Relaxed structures from a DFT study of H2 adsorbed on W(110)

They can include metastable forms and reference structures, such as a clean host or a free molecule. Learned potentials proposed many of the starting structures, and made any amorphous part.

A slab (H2W64), relaxed in rev-vdW-DF2 with the first 32 atoms held:
66
Lattice="10.9878 0 0 -3.6626 10.3594 0 0 0 25" pbc="T T F"
W 0 0 6
W 2.747 0 6
W 5.494 0 6
W 8.241 0 6
W -0.916 2.59 6
W 1.831 2.59 6
W 4.578 2.59 6
W 7.325 2.59 6
W -1.831 5.18 6
W 0.916 5.18 6
W 3.663 5.18 6
W 6.41 5.18 6
W -2.747 7.769 6
W 0 7.769 6
W 2.747 7.769 6
W 5.494 7.769 6
W 0.916 1.295 8.243
W 3.663 1.295 8.243
W 6.41 1.295 8.243
W 9.156 1.295 8.243
W 0 3.885 8.243
W 2.747 3.885 8.243
W 5.494 3.885 8.243
W 8.241 3.885 8.243
W -0.916 6.475 8.243
W 1.831 6.475 8.243
W 4.578 6.475 8.243
W 7.325 6.475 8.243
W -1.831 9.064 8.243
W 0.916 9.064 8.243
W 3.663 9.064 8.243
W 6.41 9.064 8.243
W 0 0 10.492
W 5.491 0.004 10.491
W 8.241 -0.001 10.492
W -0.915 2.59 10.492
W 1.835 2.586 10.49
W 4.577 2.591 10.488
W 7.325 2.59 10.492
W 0.912 5.174 10.476
W 3.656 5.184 10.494
W 6.409 5.18 10.487
W 9.152 5.181 10.491
W -2.745 7.769 10.488
W 0.007 7.765 10.494
W 2.751 7.775 10.476
W 5.498 7.768 10.491
W -0.915 10.358 10.488
W -0.003 3.88 12.643
W 3.666 9.069 12.643
W 0.917 1.293 12.657
W 3.663 1.294 12.662
W 6.409 1.296 12.657
W 9.157 1.295 12.664
W 2.752 3.873 12.657
W 5.495 3.884 12.655
W 8.24 3.885 12.657
W -0.928 6.475 12.657
W 1.831 6.474 12.719
W 4.591 6.473 12.657
W 7.326 6.474 12.662
W -1.832 9.064 12.655
W 0.91 9.075 12.657
W 6.411 9.063 12.657
H 2.193 6.216 14.559
H 1.47 6.726 14.56

A slab (H2W64), relaxed in rev-vdW-DF2 with the first 32 atoms held:
66
Lattice="10.9878 0 0 -3.6626 10.3594 0 0 0 25" pbc="T T F"
W 0 0 6
W 2.747 0 6
W 5.494 0 6
W 8.241 0 6
W -0.916 2.59 6
W 1.831 2.59 6
W 4.578 2.59 6
W 7.325 2.59 6
W -1.831 5.18 6
W 0.916 5.18 6
W 3.663 5.18 6
W 6.41 5.18 6
W -2.747 7.769 6
W 0 7.769 6
W 2.747 7.769 6
W 5.494 7.769 6
W 0.916 1.295 8.243
W 3.663 1.295 8.243
W 6.41 1.295 8.243
W 9.156 1.295 8.243
W 0 3.885 8.243
W 2.747 3.885 8.243
W 5.494 3.885 8.243
W 8.241 3.885 8.243
W -0.916 6.475 8.243
W 1.831 6.475 8.243
W 4.578 6.475 8.243
W 7.325 6.475 8.243
W -1.831 9.064 8.243
W 0.916 9.064 8.243
W 3.663 9.064 8.243
W 6.41 9.064 8.243
W 0 0 10.489
W 2.747 0 10.489
W 5.494 0 10.489
W 8.241 0 10.489
W -0.916 2.59 10.489
W 1.831 2.59 10.489
W 4.578 2.59 10.489
W 7.325 2.59 10.489
W -1.831 5.18 10.489
W 0.916 5.18 10.489
W 3.663 5.18 10.489
W 6.409 5.18 10.489
W -2.747 7.77 10.489
W 0 7.769 10.489
W 2.747 7.769 10.489
W 5.494 7.769 10.489
W 0.915 1.295 12.656
W 3.662 1.295 12.656
W 6.409 1.295 12.656
W 9.156 1.295 12.656
W 0 3.885 12.656
W 2.747 3.885 12.656
W 5.494 3.885 12.656
W 8.241 3.885 12.656
W -0.916 6.474 12.656
W 1.831 6.475 12.656
W 4.578 6.474 12.656
W 7.325 6.475 12.656
W -1.831 9.064 12.656
W 0.916 9.064 12.656
W 3.663 9.064 12.656
W 6.409 9.064 12.656
H -0.773 8.336 16.179
H -0.876 8.385 16.922
